Relaxed structures from a DFT study of W on Al's site in InAl7N8 (Cm)

They can include metastable forms and reference structures, such as a clean host or a free molecule. Learned potentials proposed many of the starting structures, and made any amorphous part.

A periodic cell (Al27In4N32W, charge -3), relaxed in r2SCAN:
64
Lattice="-5.0701 6.3149 5.4776 5.0701 6.3149 -5.4776 -5.1002 6.3149 -5.4806" pbc="T T T"
Al 0.004 11.081 -8.256
N -0.695 9.476 -7.556
Al -2.571 9.517 -7.383
N -0.571 12.618 -7.278
Al -2.479 12.654 -7.282
Al -2.589 15.772 -7.287
N -2.951 9.691 -5.57
In -0.198 9.518 -5.53
N 1.936 9.555 -5.544
In -5.038 12.549 -5.48
In -5.144 6.519 -5.351
N -2.934 12.669 -5.434
Al -5.08 15.821 -5.444
N -3.132 15.811 -5.419
Al -5.224 9.24 -5.301
W -3.099 7.931 -4.579
Al 2.005 7.857 -4.514
N -5.775 10.885 -4.49
Al -2.463 11.125 -4.507
Al -2.499 14.235 -4.51
N -5.695 14.302 -4.526
N -5.747 17.278 -4.509
N -0.101 7.78 -4.446
N -0.607 11.229 -4.416
Al -5.129 7.908 -2.923
Al -5.065 10.982 -2.778
Al -5.049 14.219 -2.78
N -3.156 4.739 -2.731
Al 0.016 4.71 -2.682
N 1.928 4.792 -2.735
N -3.149 11.009 -2.739
Al 0.018 11.094 -2.678
N -3.148 14.23 -2.719
Al -0.019 7.869 -2.638
N -3.146 7.932 -2.504
N 1.831 7.87 -2.497
N -5.782 9.466 -1.964
N -5.604 12.613 -1.968
N -0.713 6.272 -1.938
Al -7.506 12.616 -1.893
N -0.713 12.621 -1.909
N -0.587 3.132 -1.769
Al -2.511 3.169 -1.797
Al -2.586 6.308 -1.79
Al -2.45 9.491 -1.787
N -0.557 9.504 -1.794
Al -2.611 12.612 -1.807
N -3.274 12.496 -0.066
N -7.494 12.592 -0.054
Al -5.054 6.336 0.036
In -5.002 9.429 -0.042
N -2.906 9.467 0.037
Al -5.315 12.573 0.003
N -3.114 6.316 0.058
Al -2.555 4.68 0.935
Al -2.475 7.889 0.942
Al -2.532 11.089 0.922
N -5.693 7.785 1.041
Al -7.535 11.042 0.968
N -1.257 1.674 1.098
N -5.673 11.041 1.071
N -3.132 7.883 2.745
N -3.15 4.74 2.767
Al -5.063 7.867 2.819

A periodic cell (Al27In4N32W, charge -3, atomic moments summing to 1.4 μB), relaxed in r2SCAN:
64
Lattice="-5.0701 6.3149 5.4776 5.0701 6.3149 -5.4776 -5.1002 6.3149 -5.4806" pbc="T T T"
Al 0 11.073 -8.244
N -0.701 9.475 -7.545
Al -2.579 9.515 -7.434
Al -2.479 12.64 -7.273
N -0.575 12.621 -7.284
Al -2.595 15.779 -7.273
N -3.066 9.714 -5.661
In -0.185 9.488 -5.515
N 1.957 9.544 -5.527
In -5.038 12.561 -5.474
In -5.09 6.514 -5.403
N -2.935 12.649 -5.426
Al -5.088 15.823 -5.447
N -3.14 15.816 -5.417
Al -5.23 9.285 -5.29
W -3.01 8.045 -4.557
Al 2.036 7.84 -4.509
N -5.791 10.904 -4.478
Al -2.492 11.06 -4.495
Al -2.507 14.229 -4.514
N -5.697 14.309 -4.517
N -5.716 17.306 -4.512
N -0.051 7.758 -4.436
N -0.626 11.209 -4.432
Al -5.142 7.944 -2.881
N 1.933 4.797 -2.763
Al -5.072 11 -2.769
Al -5.05 14.219 -2.773
N -3.162 4.724 -2.721
Al 0.021 4.711 -2.683
N -3.174 11.042 -2.724
Al 0.002 11.079 -2.688
N -3.15 14.232 -2.72
Al -0.004 7.867 -2.632
N -3.204 7.866 -2.47
N 1.855 7.868 -2.493
N -5.615 12.623 -1.958
N -0.714 6.272 -1.934
N -5.788 9.485 -1.95
Al -2.469 9.469 -1.865
Al -7.516 12.626 -1.872
N -0.712 12.621 -1.928
N -0.585 3.129 -1.763
Al -2.509 3.159 -1.794
Al -2.59 6.274 -1.772
N -0.561 9.492 -1.798
Al -2.612 12.618 -1.807
N -3.257 12.5 -0.068
Al -5.07 6.327 0.034
In -4.982 9.433 -0.036
N -2.885 9.467 0.011
N -7.465 12.619 -0.018
Al -5.317 12.567 0.01
N -3.128 6.305 0.07
Al -2.477 7.887 0.93
Al -2.511 11.094 0.895
Al -2.566 4.687 0.953
N -5.7 7.785 1.028
Al -7.536 11.045 0.975
N -1.198 1.653 1.095
N -5.673 11.032 1.075
N -3.143 7.878 2.731
N -3.162 4.745 2.785
Al -5.073 7.869 2.798

A periodic cell (Al27In4N32W, charge -2, atomic moments summing to 0.8 μB), relaxed in r2SCAN:
64
Lattice="-5.0701 6.3149 5.4776 5.0701 6.3149 -5.4776 -5.1002 6.3149 -5.4806" pbc="T T T"
Al -0.017 11.075 -8.247
N -0.716 9.487 -7.497
Al -2.594 9.507 -7.352
Al -2.509 12.647 -7.291
N -0.592 12.626 -7.275
Al -2.607 15.779 -7.306
In -0.112 9.471 -5.495
N 1.995 9.5 -5.511
N -3.149 9.658 -5.533
In -5.064 12.599 -5.465
N -2.957 12.661 -5.454
In -5.07 6.497 -5.392
Al -5.115 9.346 -5.413
Al -5.103 15.834 -5.442
N -3.149 15.777 -5.439
W -2.92 7.807 -4.604
Al 2.304 7.896 -4.512
N -5.753 10.903 -4.494
Al -2.501 11.105 -4.511
Al -2.512 14.216 -4.512
N -5.722 14.335 -4.504
N -5.766 17.302 -4.502
N -0.609 7.8 -4.416
N -6.093 8.108 -4.362
N -0.641 11.19 -4.442
Al -5.111 7.885 -2.8
Al -5.078 11.003 -2.763
Al -5.065 14.24 -2.765
N -3.166 4.726 -2.721
Al 0.013 4.721 -2.674
N 1.92 4.782 -2.714
Al -0.052 7.874 -2.683
N -3.166 11.021 -2.722
Al -0.011 11.086 -2.692
N -3.162 14.239 -2.722
N 1.834 7.871 -2.633
N -3.184 7.937 -2.535
N -5.595 12.629 -1.964
N -0.716 6.286 -1.931
N -5.788 9.473 -1.948
Al -7.508 12.601 -1.933
N -0.749 12.611 -1.916
N -0.59 3.132 -1.789
Al -2.506 3.158 -1.809
Al -2.59 6.304 -1.791
Al -2.458 9.501 -1.792
N -0.562 9.496 -1.794
Al -2.641 12.63 -1.795
N -7.474 12.476 -0.113
Al -5.075 6.317 0.044
In -5.019 9.429 -0.021
N -2.923 9.49 0.029
Al -5.369 12.59 0.022
N -3.272 12.612 0.009
N -3.128 6.31 0.052
Al -2.533 4.688 0.935
Al -2.497 7.906 0.943
Al -2.551 11.104 0.939
N -5.706 7.769 1.04
Al -7.535 10.985 0.97
N -5.665 11.041 1.087
N -3.167 4.735 2.74
N -3.141 7.88 2.747
Al -5.075 7.848 2.815

A periodic cell (Al27In4N32W, charge -2, atomic moments summing to 2.4 μB), relaxed in r2SCAN:
64
Lattice="-5.0701 6.3149 5.4776 5.0701 6.3149 -5.4776 -5.1002 6.3149 -5.4806" pbc="T T T"
Al -0.034 11.07 -8.232
N -0.733 9.49 -7.473
Al -2.625 9.484 -7.307
Al -2.517 12.641 -7.277
N -0.603 12.635 -7.274
Al -2.626 15.809 -7.291
N 1.826 6.297 -5.463
In -0.1 9.442 -5.481
N 2.014 9.492 -5.495
N -3.253 9.668 -5.513
In -5.079 12.62 -5.457
In -5.01 6.475 -5.411
Al -5.163 9.42 -5.408
Al -0.025 12.621 -5.432
N -2.972 12.66 -5.446
Al -5.117 15.847 -5.445
N -3.165 15.777 -5.432
W -2.739 7.718 -4.693
Al 2.359 7.892 -4.505
N -5.791 10.935 -4.481
Al -2.544 11.078 -4.51
N -0.671 11.166 -4.454
Al -2.526 14.215 -4.513
N -5.734 14.356 -4.502
N -5.762 17.321 -4.494
N -0.54 7.742 -4.413
N -6.009 8.097 -4.373
Al -5.082 11.024 -2.765
Al -5.065 14.259 -2.769
N -3.182 4.724 -2.715
Al 0.022 4.722 -2.653
N 1.926 4.778 -2.697
Al -5.15 7.93 -2.74
Al -0.025 7.87 -2.676
N -3.177 11.033 -2.716
Al -0.033 11.089 -2.698
N -3.163 14.254 -2.72
N 1.866 7.879 -2.633
N -3.253 7.955 -2.563
Al -7.492 12.615 -1.951
N -5.565 12.649 -1.997
N -0.727 6.296 -1.927
N -5.814 9.511 -1.932
N -0.754 12.62 -1.912
N -0.601 3.131 -1.778
Al -2.513 3.165 -1.807
Al -2.617 6.331 -1.822
Al -2.487 9.489 -1.826
N -0.574 9.487 -1.805
Al -2.645 12.636 -1.795
N -7.329 12.377 -0.164
N -3.148 6.32 0.038
In -5.007 9.414 -0.017
N -2.914 9.499 0.016
Al -5.326 12.541 0.004
Al -2.562 4.711 0.937
Al -2.508 7.917 0.936
Al -2.549 11.101 0.949
N -5.723 7.759 1.034
Al -7.508 10.963 0.984
N -5.631 11.007 1.116
N -3.192 4.749 2.735
N -3.163 7.883 2.729
Al -5.09 7.851 2.801

A periodic cell (Al27In4N32W, charge -2, atomic moments summing to 3.8 μB), relaxed in r2SCAN:
64
Lattice="-5.0701 6.3149 5.4776 5.0701 6.3149 -5.4776 -5.1002 6.3149 -5.4806" pbc="T T T"
Al -0.02 11.056 -8.219
N -0.707 9.493 -7.486
Al -2.611 9.466 -7.32
Al -2.519 12.609 -7.281
N -0.61 12.614 -7.278
Al -2.624 15.792 -7.276
N -3.359 9.868 -5.641
In -4.997 6.428 -5.454
In -0.103 9.443 -5.469
N 2.042 9.469 -5.47
In -5.053 12.582 -5.453
N -2.952 12.67 -5.443
Al -5.109 15.802 -5.436
N -3.164 15.751 -5.425
W -2.603 8.088 -4.764
Al 2.431 7.884 -4.497
Al -2.524 11.063 -4.5
Al -2.529 14.212 -4.512
N -5.735 14.311 -4.476
N -5.711 17.306 -4.493
N -0.481 7.682 -4.417
N -5.892 8.027 -4.405
N -5.814 10.936 -4.441
N -0.638 11.195 -4.448
N 1.918 4.767 -2.763
N -3.179 4.708 -2.702
Al 0.006 4.731 -2.706
Al -0.002 7.849 -2.674
Al -5.125 7.913 -2.706
Al -5.112 11.029 -2.725
N -3.2 11.059 -2.699
Al -0.004 11.071 -2.702
Al -5.092 14.226 -2.727
N -3.18 14.22 -2.708
N 1.899 7.867 -2.649
N -3.263 7.879 -2.534
N -0.71 6.283 -1.92
N -5.812 9.487 -1.93
Al -2.488 9.452 -1.891
N -0.706 12.629 -1.931
Al -2.533 3.15 -1.807
N -0.63 3.139 -1.823
Al -2.603 6.306 -1.813
N -0.56 9.468 -1.806
Al -7.565 12.647 -1.835
N -5.645 12.629 -1.836
Al -2.594 12.628 -1.811
N -7.983 12.398 -0.066
Al -0.077 3.147 0.044
Al -5.087 6.32 0.037
N -3.147 6.298 0.042
In -5.002 9.447 -0.011
N -2.902 9.486 -0.007
Al -5.098 12.57 0.03
N -3.148 12.607 0.01
Al -2.511 7.891 0.926
Al -2.489 11.069 0.932
Al -2.575 4.717 0.965
N -5.724 7.785 1.015
Al -7.583 10.982 0.979
N -5.706 11.101 1.031
N -3.179 7.878 2.707
N -3.175 4.742 2.766
Al -5.087 7.872 2.765

A periodic cell (Al27In4N32W, atomic moments summing to 1 μB), relaxed in r2SCAN:
64
Lattice="-5.0701 6.3149 5.4776 5.0701 6.3149 -5.4776 -5.1002 6.3149 -5.4806" pbc="T T T"
Al -0.037 11.038 -8.197
Al -2.626 9.498 -7.357
N -0.738 9.472 -7.43
Al -2.536 12.621 -7.29
N -0.623 12.613 -7.276
Al -2.641 15.793 -7.295
In -4.986 6.323 -5.482
N 1.914 6.315 -5.459
In -0.036 9.439 -5.454
N 2.097 9.464 -5.477
N -3.286 9.625 -5.544
In -5.081 12.633 -5.478
N -2.975 12.636 -5.457
Al -0.031 12.626 -5.435
Al -5.108 15.797 -5.427
N -3.165 15.766 -5.441
N -0.666 7.703 -4.483
Al 2.532 7.882 -4.526
N -5.734 8.014 -4.463
N -5.787 10.953 -4.469
Al -2.521 11.065 -4.505
N -0.652 11.163 -4.463
Al -2.54 14.205 -4.521
N -5.75 14.325 -4.466
N -5.737 17.283 -4.468
W -2.746 8.028 -4.45
N -3.189 4.726 -2.716
Al -0.018 4.754 -2.729
N 1.894 4.771 -2.729
Al -5.185 7.9 -2.677
Al -0.024 7.876 -2.732
N 1.899 7.871 -2.708
Al -5.103 11.027 -2.738
N -3.188 11.041 -2.709
Al -0.012 11.072 -2.716
Al -5.095 14.226 -2.727
N -3.184 14.227 -2.717
N -3.279 7.925 -2.523
N -0.728 6.316 -1.956
N -5.828 9.485 -1.952
Al -7.551 12.608 -1.881
N -5.642 12.623 -1.858
N -0.707 12.632 -1.937
Al -2.526 3.155 -1.835
N -0.615 3.159 -1.841
Al -2.609 6.288 -1.78
Al -2.456 9.505 -1.816
N -0.549 9.474 -1.8
Al -2.602 12.638 -1.817
N -7.934 12.511 -0.078
Al -0.117 3.193 -0.003
N -3.155 6.312 0.048
In -5.034 9.445 -0.019
N -2.929 9.492 0.016
Al -5.129 12.578 0.006
Al -2.52 11.077 0.948
Al -2.558 4.727 0.957
N -5.732 7.776 1.013
Al -2.523 7.904 0.951
Al -7.58 11.007 0.951
N -5.711 11.113 1.013
N -3.179 4.743 2.751
Al -5.091 7.873 2.758
N -3.169 7.88 2.762

A periodic cell (Al27In4N32W, atomic moments summing to 2.4 μB), relaxed in r2SCAN:
64
Lattice="-5.0701 6.3149 5.4776 5.0701 6.3149 -5.4776 -5.1002 6.3149 -5.4806" pbc="T T T"
Al -0.038 11.034 -8.2
Al -2.636 9.49 -7.372
N -0.743 9.467 -7.439
Al -2.533 12.612 -7.285
N -0.623 12.607 -7.279
Al -2.639 15.792 -7.288
N -3.273 9.603 -5.582
N 1.93 6.315 -5.459
In -0.002 9.486 -5.484
N 2.112 9.465 -5.473
In -5.08 12.625 -5.478
N -2.977 12.621 -5.454
Al -0.045 12.628 -5.434
Al -5.117 15.787 -5.428
N -3.172 15.771 -5.439
N -0.565 7.732 -4.482
Al 2.54 7.885 -4.521
N -5.729 8.006 -4.463
N -5.78 10.948 -4.467
Al -2.543 11.022 -4.488
N -0.66 11.165 -4.461
Al -2.547 14.2 -4.523
N -5.756 14.314 -4.467
N -5.745 17.266 -4.464
W -2.552 8.092 -4.396
N -3.192 4.715 -2.714
Al -0.024 4.759 -2.74
N 1.888 4.772 -2.744
Al -5.178 7.897 -2.68
Al 0.005 7.882 -2.697
N 1.914 7.869 -2.703
Al -5.117 11.033 -2.729
N -3.216 11.067 -2.69
Al -0.014 11.068 -2.718
Al -5.105 14.22 -2.727
N -3.193 14.23 -2.717
N -3.284 7.879 -2.51
N -0.73 6.318 -1.958
N -5.829 9.482 -1.953
N -0.718 12.634 -1.96
Al -2.479 9.495 -1.858
Al -7.583 12.621 -1.855
Al -2.517 3.15 -1.838
N -0.608 3.162 -1.844
Al -2.615 6.268 -1.767
N -0.551 9.476 -1.796
N -5.668 12.627 -1.834
Al -2.606 12.642 -1.828
Al -0.095 3.183 0.002
In -5.046 9.456 -0.017
N -2.94 9.484 0.002
In -10.126 12.626 -0.016
N -8.02 12.567 -0.044
Al -5.081 12.579 -0.002
N -3.165 6.299 0.056
Al -2.531 7.897 0.941
Al -7.604 11.027 0.947
Al -2.521 11.059 0.939
Al -2.549 4.728 0.968
N -5.74 7.785 1.006
N -5.729 11.141 0.997
Al -5.092 7.876 2.746
N -3.177 7.875 2.749
N -3.179 4.743 2.761

A periodic cell (Al27In4N32W, charge +2, atomic moments summing to 0.9 μB), relaxed in r2SCAN:
64
Lattice="-5.0701 6.3149 5.4776 5.0701 6.3149 -5.4776 -5.1002 6.3149 -5.4806" pbc="T T T"
Al -0.038 11.036 -8.194
Al -2.618 9.488 -7.36
N -0.739 9.469 -7.431
Al -2.521 12.628 -7.3
N -0.597 12.626 -7.287
Al -2.626 15.791 -7.303
N -3.21 9.512 -5.461
In 0.027 9.481 -5.502
N 2.134 9.465 -5.47
In -5.087 12.637 -5.479
N -2.979 12.637 -5.477
N -3.17 15.78 -5.455
N 1.931 6.323 -5.448
Al -0.039 12.631 -5.432
Al -5.115 15.776 -5.431
N -0.73 7.765 -4.457
W -2.659 7.872 -4.524
Al 2.559 7.894 -4.516
N -5.695 8.001 -4.466
N -5.763 10.952 -4.461
Al -2.529 11.108 -4.502
N -0.661 11.141 -4.469
Al -2.548 14.206 -4.523
N -5.762 14.318 -4.462
N -5.752 17.244 -4.457
N -3.193 4.724 -2.709
Al -0.025 4.762 -2.725
N 1.888 4.766 -2.711
Al -5.161 7.905 -2.685
N -3.189 7.947 -2.652
Al -0.005 7.874 -2.675
N 1.898 7.878 -2.722
Al -5.101 11.03 -2.725
N -3.184 11.04 -2.712
Al -0.007 11.065 -2.729
Al -5.101 14.228 -2.729
N -3.192 14.231 -2.718
N -0.731 6.32 -1.958
N -5.808 9.478 -1.958
N -0.718 12.628 -1.98
Al -7.563 12.622 -1.913
Al -2.506 3.148 -1.837
N -0.589 3.162 -1.831
Al -2.6 6.271 -1.773
Al -2.47 9.545 -1.77
N -0.57 9.476 -1.81
N -5.66 12.631 -1.812
Al -2.612 12.646 -1.838
Al -0.109 3.187 0.012
N -3.161 6.316 0.042
In -5.076 9.468 0
N -2.967 9.484 0.027
N -8.038 12.59 -0.038
Al -5.067 12.592 0.011
In -0.058 12.593 -0.029
Al -2.538 4.738 0.96
N -5.743 7.782 1.012
Al -2.535 7.9 0.954
Al -7.614 10.982 0.98
Al -2.538 11.052 0.971
N -5.751 11.174 1.007
Al -5.09 7.88 2.747
N -3.171 4.75 2.762
N -3.174 7.88 2.77

A periodic cell (Al27In4N32W, charge +3), relaxed in r2SCAN:
64
Lattice="-5.0701 6.3149 5.4776 5.0701 6.3149 -5.4776 -5.1002 6.3149 -5.4806" pbc="T T T"
Al -0.013 10.955 -8.232
N -0.746 9.468 -7.429
Al -2.629 9.468 -7.321
Al -2.62 12.606 -7.294
N -0.615 12.632 -7.3
Al -2.729 15.806 -7.282
N -2.979 6.323 -5.471
N 1.923 6.312 -5.454
N -3.174 9.475 -5.457
In 0.014 9.477 -5.494
N 2.134 9.464 -5.467
In -5.095 12.638 -5.47
N -2.978 12.627 -5.473
Al -0.032 6.319 -5.443
Al -5.121 15.777 -5.427
N -3.168 15.795 -5.443
Al -2.506 7.906 -4.616
N -0.66 7.792 -4.461
Al 2.441 7.882 -4.541
N -5.746 7.996 -4.464
N -5.749 10.92 -4.453
Al -2.545 11.053 -4.529
N -0.671 11.147 -4.468
Al -2.562 14.207 -4.519
N -5.756 14.319 -4.458
N -5.761 17.266 -4.468
N -3.194 4.72 -2.709
Al -0.028 4.761 -2.728
N 1.886 4.751 -2.718
W -5.13 7.904 -2.714
N -3.239 7.925 -2.72
Al -0.023 7.882 -2.719
N 1.92 7.88 -2.709
N -3.184 11.036 -2.715
Al -5.072 11.117 -2.744
Al -0.016 11.073 -2.735
Al -5.104 14.226 -2.718
N -3.196 14.23 -2.716
N -0.721 6.325 -1.956
N -5.803 9.473 -1.956
N -0.73 12.64 -1.981
Al -2.502 3.141 -1.831
N -0.584 3.161 -1.827
Al -2.573 6.237 -1.777
N -0.563 9.478 -1.81
Al -2.453 9.561 -1.785
Al -7.585 12.641 -1.837
N -5.669 12.633 -1.805
Al -2.614 12.65 -1.833
In 0.035 12.563 -0.073
Al 0.008 3.222 -0.026
N -3.155 6.309 0.031
N -2.957 9.472 0.004
Al -5.078 6.307 0.124
In -5.05 9.49 0.08
Al -2.528 4.724 0.967
N -5.751 7.786 1.005
Al -2.524 7.894 0.964
Al -7.622 11.057 0.956
Al -2.536 11.057 0.96
N -5.752 11.179 1.008
N -3.168 4.757 2.77
Al -5.085 7.883 2.752
N -3.177 7.875 2.759

A periodic cell (Al27In4N32W, charge +1, atomic moments summing to 1.8 μB), relaxed in r2SCAN:
64
Lattice="-5.0701 6.3149 5.4776 5.0701 6.3149 -5.4776 -5.1002 6.3149 -5.4806" pbc="T T T"
Al -0.015 10.979 -8.205
N -0.741 9.453 -7.439
Al -2.623 9.464 -7.315
Al -2.548 12.585 -7.276
Al -2.699 15.828 -7.277
N -0.612 12.51 -7.221
N -2.969 6.319 -5.475
N 1.908 6.308 -5.456
N -3.166 9.472 -5.456
In -0.014 9.482 -5.491
N 2.095 9.482 -5.478
N -2.991 12.627 -5.457
Al -0.042 6.319 -5.447
Al -0.014 12.601 -5.388
Al -5.129 15.786 -5.428
N -3.182 15.791 -5.436
Al 2.474 7.893 -4.565
N -5.792 8.019 -4.588
N -0.647 7.789 -4.461
Al -2.524 7.895 -4.544
N -5.747 10.939 -4.467
Al -2.551 11.049 -4.519
Al -2.551 14.207 -4.522
N -5.756 14.321 -4.461
N -5.754 17.27 -4.462
N -0.68 11.146 -4.447
N -3.183 4.713 -2.715
N 1.89 4.745 -2.718
Al -0.021 4.76 -2.73
W -5.223 7.927 -2.715
N -3.139 7.9 -2.712
Al 0 7.873 -2.72
N 1.963 7.875 -2.708
N -3.188 11.031 -2.708
Al -5.086 11.105 -2.736
Al -0.025 11.07 -2.722
Al -5.098 14.227 -2.725
N -3.186 14.227 -2.715
N -0.708 6.318 -1.96
N -0.728 12.635 -1.971
N -5.863 9.598 -1.905
Al -2.501 3.155 -1.83
N -0.583 3.165 -1.838
Al -2.593 6.29 -1.814
Al -2.479 9.488 -1.817
N -0.557 9.469 -1.808
Al -7.587 12.641 -1.835
Al -2.611 12.635 -1.828
N -5.67 12.651 -1.816
Al 0.004 3.204 -0.019
N -3.146 6.311 0.034
In 0.002 6.326 -0.002
In -5.049 9.491 0.044
N -2.951 9.473 0.007
Al -2.53 4.731 0.959
N -5.738 7.783 1
Al -2.528 7.891 0.96
Al -7.617 11.054 0.957
Al -2.532 11.057 0.957
N -5.744 11.173 1.01
Al -5.09 7.88 2.75
N -3.187 4.769 2.762
N -3.181 7.877 2.76
In -5.035 6.282 5.429

A periodic cell (Al27In4N32W, charge -1, atomic moments summing to 1.7 μB), relaxed in r2SCAN:
64
Lattice="-5.0701 6.3149 5.4776 5.0701 6.3149 -5.4776 -5.1002 6.3149 -5.4806" pbc="T T T"
Al 0.012 11.007 -8.189
N -0.719 9.459 -7.431
Al -2.603 9.467 -7.296
Al -2.51 12.609 -7.281
Al -2.877 15.828 -7.287
N -0.599 12.51 -7.249
In -5.034 6.322 -5.455
In 0 9.49 -5.471
N 2.112 9.473 -5.451
N -2.977 12.635 -5.457
Al -0.024 6.28 -5.443
N 1.925 6.307 -5.427
Al -5.091 9.485 -5.437
N -3.147 9.468 -5.446
N -3.241 15.773 -5.422
N -0.642 7.767 -4.492
Al -2.517 7.867 -4.544
Al 2.54 7.891 -4.514
N -5.744 8.01 -4.513
N -5.74 10.97 -4.489
Al -2.541 11.055 -4.518
N -0.679 11.177 -4.47
Al -2.554 14.215 -4.503
N -5.72 14.279 -4.436
N -5.713 17.291 -4.432
N -3.069 7.833 -2.76
N -3.148 4.681 -2.711
Al -0.003 4.72 -2.746
N 1.907 4.744 -2.693
Al -0.053 7.851 -2.736
N 1.873 7.851 -2.704
Al -5.085 11.122 -2.748
N -3.177 11.05 -2.705
Al -0.083 11.086 -2.722
Al -5.075 14.229 -2.706
N -3.176 14.223 -2.68
W -5.218 8.209 -2.443
N -0.707 6.277 -1.983
N -6.153 9.776 -2.023
N -0.724 12.625 -1.908
Al -2.476 3.143 -1.802
N -0.561 3.156 -1.798
Al -2.595 6.282 -1.825
Al -2.596 9.421 -1.791
N -0.582 9.458 -1.823
Al -7.581 12.613 -1.829
Al -2.595 12.631 -1.794
N -5.655 12.663 -1.811
N -3.126 6.315 0.041
In 0.023 6.322 -0.041
Al -5.089 6.367 0.044
In -4.934 9.366 -0.039
N -8.003 12.595 -0.001
N -2.762 9.486 0.105
Al -0.113 9.472 0.066
Al -7.585 11.006 0.941
Al -2.531 4.738 0.972
Al -2.489 7.875 0.994
N -5.692 11.082 0.97
Al -2.483 11.072 0.998
N -5.766 7.777 1.102
N -3.268 4.806 2.74
Al -5.083 7.866 2.799
N -3.164 7.87 2.791

A periodic cell (Al27In4N32W, charge -1, atomic moments summing to 3.1 μB), relaxed in r2SCAN:
64
Lattice="-5.0701 6.3149 5.4776 5.0701 6.3149 -5.4776 -5.1002 6.3149 -5.4806" pbc="T T T"
Al -0.017 11.027 -8.22
N -0.732 9.452 -7.449
Al -2.612 9.472 -7.313
Al -2.598 12.574 -7.256
Al -2.668 15.812 -7.295
N -0.738 12.365 -7.125
N -2.93 6.315 -5.475
Al -0.03 6.299 -5.455
Al -5.107 9.521 -5.458
N -3.152 9.484 -5.453
In -0.026 9.529 -5.494
N 2.075 9.498 -5.464
N 1.914 6.318 -5.434
N -3.028 12.634 -5.428
Al -5.121 15.791 -5.427
N -3.177 15.784 -5.433
In -5.05 6.35 -5.345
N -0.611 7.794 -4.493
Al -2.485 7.9 -4.549
Al 2.494 7.916 -4.526
N -5.83 8.111 -4.54
N -5.742 10.975 -4.475
Al -2.549 11.066 -4.495
Al -2.56 14.207 -4.495
N -5.752 14.325 -4.455
N -5.779 17.232 -4.468
N -0.679 11.176 -4.404
Al -0.034 4.732 -2.751
N -3.159 4.695 -2.715
N 1.866 4.732 -2.713
Al -0.026 7.874 -2.728
N 1.909 7.86 -2.688
N -2.959 7.965 -2.734
Al -5.097 11.082 -2.733
N -3.179 11.052 -2.685
Al -0.016 11.097 -2.678
Al -5.094 14.224 -2.715
N -3.185 14.226 -2.685
W -5.045 7.724 -2.592
N -0.714 6.299 -1.983
N -5.898 9.612 -1.99
N -0.693 12.638 -1.868
Al -2.497 3.157 -1.805
N -0.581 3.17 -1.809
Al -2.622 6.322 -1.834
Al -2.455 9.509 -1.796
N -0.538 9.481 -1.796
Al -7.584 12.633 -1.827
Al -2.582 12.642 -1.789
N -5.665 12.653 -1.823
In -5.062 9.372 -0.083
In -0.025 6.337 -0.023
N -2.944 9.483 0.022
Al -5.096 6.338 0.077
N -3.128 6.309 0.051
Al -2.523 4.735 0.971
Al -2.529 7.903 0.963
Al -7.584 11.042 0.95
N -5.708 11.116 0.972
Al -2.546 11.053 0.966
N -5.771 7.775 1.086
N -3.19 4.776 2.767
Al -5.091 7.875 2.803
N -3.175 7.878 2.773

A periodic cell (Al27In4N32W, charge -3), relaxed in r2SCAN:
64
Lattice="-5.0701 6.3149 5.4776 5.0701 6.3149 -5.4776 -5.1002 6.3149 -5.4806" pbc="T T T"
Al 0.01 10.982 -8.185
N -0.716 9.415 -7.448
Al -2.596 9.463 -7.302
N -0.597 12.445 -7.284
Al -2.458 12.64 -7.316
Al -2.954 15.793 -7.289
In -0.007 9.518 -5.484
N -2.96 12.665 -5.492
In -5.02 6.331 -5.391
N 1.92 6.29 -5.436
N -3.11 9.478 -5.445
N 2.101 9.477 -5.444
N -3.279 15.774 -5.408
Al -5.071 9.466 -5.3
N -0.631 7.757 -4.534
Al -2.505 7.869 -4.532
Al 2.51 7.879 -4.505
N -5.824 7.987 -4.503
N -5.762 11.004 -4.487
Al -2.49 11.102 -4.548
N -0.642 11.225 -4.501
Al -2.549 14.227 -4.498
N -5.712 14.263 -4.432
N -5.712 17.273 -4.43
N -3.031 7.812 -2.768
Al -4.978 10.975 -2.762
N -3.06 11.165 -2.764
N -3.139 4.668 -2.707
Al 0.004 4.705 -2.732
N 1.909 4.744 -2.694
N 1.8 7.831 -2.725
Al -0.118 7.852 -2.75
Al -0.114 11.103 -2.729
Al -5.067 14.181 -2.7
N -3.169 14.245 -2.667
W -5.218 8.391 -2.423
N -0.713 6.258 -1.993
N -6.263 9.804 -1.994
N -0.685 12.635 -1.851
Al -2.45 3.149 -1.781
Al -2.605 6.29 -1.829
Al -2.777 9.451 -1.841
N -0.58 9.467 -1.836
Al -7.553 12.566 -1.84
N -5.623 12.597 -1.828
Al -2.552 12.666 -1.793
N -0.533 3.159 -1.741
In 0.038 6.316 -0.057
N -3.119 6.324 0.036
Al -5.095 6.471 -0.047
In -4.948 9.331 -0.036
Al -0.164 9.463 0.048
N -7.982 12.587 -0.002
Al -5.087 12.563 0.016
N -2.744 9.483 0.106
Al -7.585 10.991 0.945
Al -2.543 4.75 0.976
Al -2.483 7.873 0.985
N -5.695 11.066 0.983
Al -2.482 11.061 0.996
N -5.784 7.774 1.183
N -3.304 4.802 2.731
Al -5.064 7.865 2.848
N -3.141 7.853 2.799
